Relaxed structures from a DFT study of the bcc W(110) / 7 O atoms per nm² / fcc Cu(111) junction

They can include metastable forms and reference structures, such as a clean host or a free molecule. Learned potentials proposed many of the starting structures, and made any amorphous part.

One of the parted halves (CuO7W70), relaxed in r2SCAN with the first 28 atoms held:
78
Lattice="8.8611 0 0 -2.2153 11.2348 0 0 0 34" pbc="T T F"
W 2.215 0 6.5
W 6.646 0 6.5
W 0 1.605 6.5
W 4.431 1.605 6.5
W 2.215 3.21 6.5
W 6.646 3.21 6.5
W 0 4.815 6.5
W 4.431 4.815 6.5
W 2.215 6.42 6.5
W 6.646 6.42 6.5
W 0 8.025 6.5
W 4.431 8.025 6.5
W 2.215 9.63 6.5
W 6.646 9.63 6.5
W 0 0 8.741
W 4.431 0 8.741
W 2.215 1.605 8.741
W 6.646 1.605 8.741
W 0 3.21 8.741
W 4.431 3.21 8.741
W 2.215 4.815 8.741
W 6.646 4.815 8.741
W 0 6.42 8.741
W 4.431 6.42 8.741
W 2.215 8.025 8.741
W 6.646 8.025 8.741
W 0 9.63 8.741
W 4.431 9.63 8.741
W 2.208 0 10.98
W 6.651 0.001 10.979
W 0.004 1.6 10.993
W 4.422 1.603 10.987
W 2.209 3.21 10.986
W 6.649 3.21 10.985
W -0.008 4.81 10.981
W 4.435 4.812 10.977
W 2.219 6.414 10.984
W 6.642 6.421 10.986
W 0.004 8.023 10.991
W 4.429 8.026 10.976
W 2.211 9.632 10.977
W 6.645 9.626 10.985
W 4.406 0.005 13.2
W 6.626 1.605 13.22
W 4.409 3.21 13.217
W 2.194 4.813 13.206
W 6.631 4.821 13.232
W -0.019 6.413 13.217
W 4.42 6.417 13.247
W 2.213 8.032 13.218
W 6.626 8.033 13.231
W -0.022 9.639 13.232
W 4.421 9.618 13.205
W 8.843 0.007 13.252
W 2.184 1.608 13.272
W -0.02 3.209 13.268
W -0.051 8.022 15.338
W 4.32 11.18 15.341
W 4.448 1.609 15.415
W 6.522 3.283 15.428
W 4.301 4.884 15.421
W 2.095 6.42 15.422
W 4.385 8.025 15.448
W 2.161 9.594 15.446
W -0.181 1.553 15.536
W 2.246 3.202 15.466
W 0.029 4.768 15.467
W 6.656 6.42 15.499
W 6.579 9.645 15.508
W 0.042 11.232 15.461
O 2.84 1.603 16.624
O 0.597 3.158 16.634
O 4.95 6.418 16.624
O 2.669 7.974 16.619
O -1.575 11.227 16.65
O 7.242 4.794 16.652
O -1.545 8.05 16.653
Cu 6.382 1.519 17.294

One of the parted halves (Cu86), relaxed in r2SCAN with the first 36 atoms held:
86
Lattice="8.8611 0 0 -2.2153 11.2348 0 0 0 34" pbc="T T F"
Cu 0.213 0.097 24.279
Cu 4.644 0.097 24.279
Cu 2.428 1.346 24.279
Cu 6.859 1.346 24.279
Cu 0.213 2.594 24.279
Cu 4.644 2.594 24.279
Cu 2.428 3.842 24.279
Cu 6.859 3.842 24.279
Cu 0.213 5.091 24.279
Cu 4.644 5.091 24.279
Cu 2.428 6.339 24.279
Cu 6.859 6.339 24.279
Cu 0.213 7.587 24.279
Cu 4.644 7.587 24.279
Cu 2.428 8.835 24.279
Cu 6.859 8.835 24.279
Cu 0.213 10.084 24.279
Cu 4.644 10.084 24.279
Cu 1.662 0.097 26.344
Cu 6.092 0.097 26.344
Cu 3.877 1.346 26.344
Cu 8.307 1.346 26.344
Cu 1.662 2.594 26.344
Cu 6.092 2.594 26.344
Cu -0.554 3.842 26.344
Cu 3.877 3.842 26.344
Cu 1.662 5.091 26.344
Cu 6.092 5.091 26.344
Cu -0.554 6.339 26.344
Cu 3.877 6.339 26.344
Cu 1.662 7.587 26.344
Cu 6.092 7.587 26.344
Cu -0.554 8.835 26.344
Cu 3.877 8.835 26.344
Cu 1.662 10.084 26.344
Cu 6.092 10.084 26.344
Cu 0.282 0.081 18.14
Cu 4.724 0.104 18.146
Cu 2.512 1.311 18.142
Cu 0.288 10.088 18.145
Cu 4.721 10.082 18.141
Cu 6.939 1.341 18.175
Cu 0.341 2.528 18.201
Cu 4.707 2.585 18.177
Cu 2.529 3.76 18.19
Cu 4.601 5.104 18.21
Cu 4.716 7.607 18.201
Cu 0.303 7.661 18.231
Cu 6.933 8.844 18.176
Cu 2.514 8.855 18.181
Cu 6.186 2.631 20.147
Cu -0.494 3.863 20.114
Cu 1.69 5.107 20.094
Cu 6.169 5.097 20.117
Cu -0.491 6.326 20.141
Cu 1.738 0.096 20.193
Cu 6.167 0.107 20.188
Cu 3.957 1.346 20.196
Cu 8.374 1.358 20.187
Cu 1.728 2.613 20.2
Cu 3.953 3.859 20.19
Cu 3.914 6.347 20.15
Cu 6.179 7.546 20.15
Cu 1.74 7.562 20.174
Cu -0.49 8.82 20.196
Cu 3.951 8.834 20.191
Cu 1.734 10.082 20.193
Cu 6.166 10.079 20.194
Cu 3.194 0.098 22.238
Cu 7.624 0.1 22.234
Cu 0.975 1.347 22.235
Cu 5.411 1.355 22.229
Cu 3.188 2.598 22.231
Cu 7.621 2.6 22.222
Cu 0.962 3.849 22.219
Cu 5.402 3.846 22.221
Cu 3.169 5.093 22.213
Cu 7.607 5.088 22.199
Cu 0.964 6.334 22.217
Cu 5.392 6.332 22.216
Cu -1.251 7.578 22.231
Cu 3.183 7.584 22.228
Cu 0.972 8.834 22.236
Cu 5.405 8.826 22.229
Cu -1.237 10.078 22.234
Cu 3.192 10.086 22.234
